Relaxed point defects in Ba2Li2CdSeTe2F2 (Imm2)

Each is one defect in a periodic cell, named by the atoms that it adds and removes. Nearby atoms may have rearranged, and its site needn't be the most stable one. Unless it was free, the lattice is the bulk crystal's, which may come from another functional.

O in place of one F atom (Ba10Cd5F9Li10OSe5Te10, charge -1), loosely relaxed in r2SCAN:
50
Lattice="8.8301 -4.4648 0 -4.415 -8.9295 0 -2.2075 -2.2324 -12.9629" pbc="T T T"
Ba 2.324 -6.703 -11.659
Ba 6.512 -6.696 -11.662
Ba -2.238 -11.156 -11.558
Ba 2.213 -11.16 -11.551
Ba -2.172 -6.703 -11.562
Se 0.001 -13.368 -9.894
Se 4.417 -8.955 -9.889
Se -4.405 -8.913 -9.91
Se -0.01 -8.941 -9.913
Se 0.004 -4.463 -9.923
Li 2.216 -13.397 -8.539
Li -2.208 -8.924 -8.526
Li 2.197 -8.929 -8.54
Li 0.021 -6.689 -8.467
Li -2.193 -4.452 -8.546
Li 2.199 -4.475 -8.545
Li -0.016 -2.233 -8.465
Li -0.008 -11.158 -8.428
Li 4.429 -11.161 -8.422
Li 4.418 -6.693 -8.436
Te -2.226 -11.165 -6.871
Te 2.208 -11.166 -6.856
Te -2.179 -6.68 -6.863
Te 2.211 -6.708 -6.864
Te 6.623 -6.689 -6.857
Cd 2.211 -13.39 -5.098
Cd -2.187 -8.922 -5.135
Cd 2.229 -8.943 -5.102
Cd 2.193 -4.473 -5.135
Cd -2.214 -4.446 -5.101
Te -4.374 -8.922 -3.39
Te 0.009 -8.947 -3.356
Te 0.006 -4.45 -3.354
Te 4.381 -4.475 -3.394
Te 4.418 -8.931 -3.342
Ba -2.2 -6.671 -1.561
Ba 2.208 -6.728 -1.558
Ba 2.211 -2.233 -1.572
Ba 2.207 -11.252 -1.476
Ba 6.63 -6.607 -1.471
F -0.057 -11.106 -0.056
F 4.469 -11.099 -0.06
F -2.211 -8.909 -0.136
F 2.191 -8.932 -0.066
F 4.367 -6.761 -0.059
F 0.002 -6.701 -0.059
F -2.182 -4.462 -0.069
F 2.221 -4.484 -0.137
O 6.625 -4.461 -0.118
F 0.062 -2.291 -0.058

O in place of one F atom (Ba10Cd5F9Li10OSe5Te10, charge +1), loosely relaxed in r2SCAN:
50
Lattice="8.8301 -4.4648 0 -4.415 -8.9295 0 -2.2075 -2.2324 -12.9629" pbc="T T T"
O 1.11 -13.396 -11.856
Ba -2.23 -11.101 -11.607
Ba 2.235 -11.039 -11.562
Ba 6.629 -6.838 -11.577
Ba -2.214 -6.73 -11.621
Ba 2.192 -6.712 -11.596
Se 0.221 -13.396 -10.225
Se -4.369 -8.922 -9.974
Se -0.018 -4.485 -9.962
Se 4.467 -8.958 -9.925
Se 0.03 -8.901 -9.945
Li 2.351 -13.389 -8.557
Li -2.208 -8.903 -8.56
Li -4.394 -11.09 -8.487
Li 2.266 -8.923 -8.546
Li -2.143 -4.502 -8.504
Li 4.483 -11.17 -8.45
Li 0.07 -10.921 -8.398
Li 4.515 -6.92 -8.39
Li 0.014 -6.779 -8.439
Li 1.696 -4.474 -8.244
Te -2.141 -11.169 -6.923
Te 2.267 -11.169 -6.904
Te 2.301 -6.691 -6.903
Te 6.692 -6.669 -6.861
Te -2.162 -6.718 -6.837
Cd 2.244 -13.355 -5.103
Cd -2.21 -8.958 -5.104
Cd 2.26 -8.967 -5.139
Cd -2.201 -4.454 -5.135
Cd 2.326 -4.457 -5.128
Te 0.046 -8.981 -3.394
Te 0.063 -4.435 -3.438
Te 4.426 -8.984 -3.335
Te -4.401 -8.886 -3.304
Te 4.468 -4.437 -3.339
Ba -2.067 -6.696 -1.741
Ba 2.241 -6.679 -1.632
Ba 6.624 -6.726 -1.626
Ba 2.214 -2.223 -1.579
Ba 2.208 -11.16 -1.409
F -2.24 -8.848 -0.165
F -2.242 -4.545 -0.179
F 2.181 -8.818 -0.124
F 0.015 -6.687 -0.136
F 4.423 -6.668 -0.112
F 6.592 -4.576 -0.131
F 2.218 -4.464 -0.135
F -0.003 -2.301 -0.12
F -0.026 -11.139 -0.017
